Relaxed point defects in Hf6C5N (C2/m)

Each is one defect in a periodic cell, named by the atoms that it adds and removes. Nearby atoms may have rearranged, and its site needn't be the most stable one. Unless it was free, the lattice is the bulk crystal's, which may come from another functional.

As in place of one Hf atom (AsC30Hf35N6), relaxed in r2SCAN:
72
Lattice="0 9.8078 0 -6.6071 -4.9039 -5.3389 -3.7711 0 10.6769" pbc="T T T"
C -6.606 1.631 -5.337
As -5.628 -3.011 -4.158
Hf -5.642 0.028 -3.998
Hf -5.654 3.302 -3.992
C -4.712 -1.616 -2.679
N -7.544 -0.002 -2.665
C -4.715 1.639 -2.665
C -7.539 3.278 -2.671
N -4.652 4.812 -2.587
Hf -6.616 -1.646 -1.339
Hf -3.777 -0.001 -1.316
Hf -6.598 1.641 -1.327
Hf -3.756 3.249 -1.312
Hf -6.59 4.914 -1.346
Hf -3.787 6.514 -1.345
C -8.494 -1.629 0.008
C -5.657 -0.002 0.001
C -8.489 1.634 -0.001
C -2.816 1.618 0.012
C -5.659 3.266 0.011
C -8.489 4.903 0.002
C -2.816 4.898 0.012
C -5.657 6.535 -0.011
C -2.833 8.168 -0.003
Hf -7.547 -3.27 1.33
Hf -4.714 -1.64 1.324
Hf -7.54 -0.001 1.323
Hf -1.862 0.003 1.329
Hf -4.721 1.635 1.342
Hf -7.548 3.267 1.33
Hf -4.709 4.899 1.329
Hf -1.884 6.541 1.331
Hf -1.896 3.253 1.364
C -9.433 -3.268 2.675
C -6.598 -1.634 2.663
N -9.435 -0.001 2.672
N -3.774 -0.002 2.676
C -6.603 1.638 2.673
C -0.997 1.652 2.706
C -9.432 3.262 2.664
C -3.781 3.271 2.676
N -6.602 4.907 2.671
C -3.774 6.543 2.673
Hf -8.462 -1.635 3.99
Hf -5.661 0.004 4.01
Hf -8.488 1.641 4.009
Hf -2.838 1.639 4.018
Hf -5.664 3.274 4.013
Hf -8.513 4.898 4.012
Hf -2.835 4.907 4.018
Hf -5.647 6.546 4.002
Hf -2.819 8.177 4.005
C -7.543 -3.247 5.327
C -4.712 -1.633 5.339
C -7.544 0.005 5.339
C -4.717 1.636 5.343
C -7.551 3.283 5.346
C -4.723 4.908 5.341
C -10.355 -1.642 5.352
Hf -6.594 -1.63 6.668
Hf -3.763 -0.004 6.664
Hf -6.602 1.641 6.676
Hf -3.775 3.267 6.68
Hf -6.618 4.899 6.685
Hf -3.773 6.539 6.668
N -5.66 -0.003 8.001
C -5.647 3.261 8.018
C -5.66 6.531 8.01
Hf -4.707 1.606 9.343
Hf -4.722 8.153 9.341
Hf -4.717 4.903 9.354
C -3.796 9.771 10.626

As in place of one C atom (AsC29Hf36N6), relaxed in r2SCAN:
72
Lattice="0 9.8078 0 -6.6071 -4.9039 -5.3389 -3.7711 0 10.6769" pbc="T T T"
Hf -5.522 -3.257 -4.107
Hf -5.652 0.003 -4.017
Hf -5.658 3.268 -4.011
As -7.546 -3.267 -2.669
C -4.702 -1.623 -2.676
N -7.546 0.028 -2.668
C -4.718 1.638 -2.671
C -7.547 3.252 -2.669
N -4.697 4.892 -2.677
Hf -3.764 3.259 -1.353
Hf -3.767 0.013 -1.348
Hf -6.604 1.638 -1.331
Hf -3.776 6.542 -1.35
Hf -6.528 -1.524 -1.228
Hf -6.549 4.789 -1.223
C -8.496 -1.624 0.019
C -5.645 0.026 0.026
C -8.49 1.635 0.008
C -2.834 1.638 -0.016
C -5.648 3.247 0.026
C -8.493 4.895 0.021
C -2.841 4.93 -0.024
C -5.652 6.542 0.017
C -2.837 8.151 -0.024
Hf -1.937 -0.115 1.225
Hf -1.958 3.38 1.23
Hf -7.554 -3.263 1.339
Hf -7.551 0.013 1.347
Hf -7.559 3.252 1.35
Hf -4.719 4.917 1.35
Hf -1.882 6.542 1.333
Hf -4.722 -1.645 1.355
Hf -4.709 1.638 1.352
C -9.432 -3.265 2.67
C -6.602 -1.634 2.676
N -9.432 0.002 2.67
N -3.789 -0.012 2.679
C -6.606 1.638 2.676
C -9.432 3.266 2.67
C -3.784 3.281 2.678
N -6.6 4.904 2.677
C -3.767 6.542 2.674
Hf -8.48 -1.627 3.99
Hf -5.68 -0.007 4.017
Hf -8.484 1.641 4.014
Hf -5.674 3.28 4.009
Hf -8.486 4.897 3.995
Hf -2.834 4.907 4.019
Hf -5.643 6.546 4.008
Hf -2.827 8.172 4.013
Hf -2.963 1.646 4.109
C -10.368 -1.624 5.321
C -7.545 0.006 5.338
C -10.374 1.635 5.332
C -7.545 3.27 5.338
C -4.712 4.91 5.341
C -7.513 6.539 5.312
C -4.712 8.173 5.341
C -4.744 1.636 5.367
Hf -6.582 -1.624 6.67
Hf -3.77 -0.007 6.684
Hf -6.613 1.643 6.671
Hf -3.776 3.276 6.689
Hf -6.577 4.897 6.662
Hf -3.773 6.545 6.665
N -5.656 0 8.002
C -5.655 3.27 8.003
C -5.651 6.542 8.003
Hf -4.703 1.641 9.34
Hf -4.706 4.917 9.332
Hf -4.698 8.156 9.329
C -3.764 9.799 10.658

As in place of one N atom (AsC30Hf36N5), relaxed in r2SCAN:
72
Lattice="0 9.8078 0 -6.6071 -4.9039 -5.3389 -3.7711 0 10.6769" pbc="T T T"
Hf -5.529 0.002 -4.106
Hf -5.66 -3.265 -4.012
Hf -5.66 3.269 -4.012
C -7.546 -3.293 -2.668
C -4.69 -1.653 -2.677
As -7.546 0.002 -2.669
C -4.69 1.657 -2.677
C -7.546 3.297 -2.668
N -4.715 4.906 -2.675
Hf -3.763 3.278 -1.351
Hf -3.763 6.534 -1.351
Hf -3.784 0.002 -1.342
Hf -6.615 4.906 -1.326
Hf -6.54 -1.746 -1.238
Hf -6.54 1.75 -1.238
C -8.492 -4.902 0.007
C -8.5 -1.648 0.031
C -2.842 -1.603 -0.027
C -5.646 0.002 0.026
C -2.842 1.607 -0.027
C -8.5 1.652 0.031
C -5.644 3.301 0.029
C -2.84 4.906 -0.024
C -5.644 6.511 0.029
Hf -1.946 3.158 1.24
Hf -1.946 6.654 1.24
Hf -7.557 -3.273 1.35
Hf -7.544 0.002 1.334
Hf -1.871 0.002 1.329
Hf -7.557 3.277 1.35
Hf -4.702 4.906 1.344
Hf -4.723 -1.626 1.353
Hf -4.723 1.63 1.353
C -9.432 -3.271 2.67
C -6.604 -1.634 2.675
N -9.432 0.002 2.67
N -3.77 0.002 2.678
C -6.604 1.638 2.675
C -9.432 3.275 2.67
C -3.796 3.251 2.679
N -6.607 4.906 2.678
C -3.796 6.561 2.679
Hf -8.483 -1.646 3.993
Hf -5.652 0.002 4.011
Hf -8.483 1.65 3.993
Hf -2.826 1.639 4.014
Hf -5.669 3.258 4.01
Hf -8.493 4.906 4.015
Hf -5.669 6.554 4.01
Hf -2.826 8.173 4.014
Hf -2.956 4.906 4.108
C -10.372 -4.902 5.333
C -10.364 -1.648 5.309
C -4.713 -1.629 5.341
C -7.506 0.002 5.312
C -4.713 1.632 5.341
C -10.364 1.652 5.309
C -7.544 3.275 5.338
C -7.544 6.536 5.338
C -4.751 4.906 5.368
Hf -6.587 -1.646 6.669
Hf -3.764 0.002 6.664
Hf -6.587 1.65 6.669
Hf -3.773 3.258 6.686
Hf -6.605 4.906 6.668
Hf -3.773 6.554 6.686
N -5.65 0.002 8.001
C -5.653 3.27 8.004
C -5.653 6.542 8.004
Hf -4.7 1.631 9.329
Hf -4.713 4.906 9.345
Hf -4.7 8.181 9.329
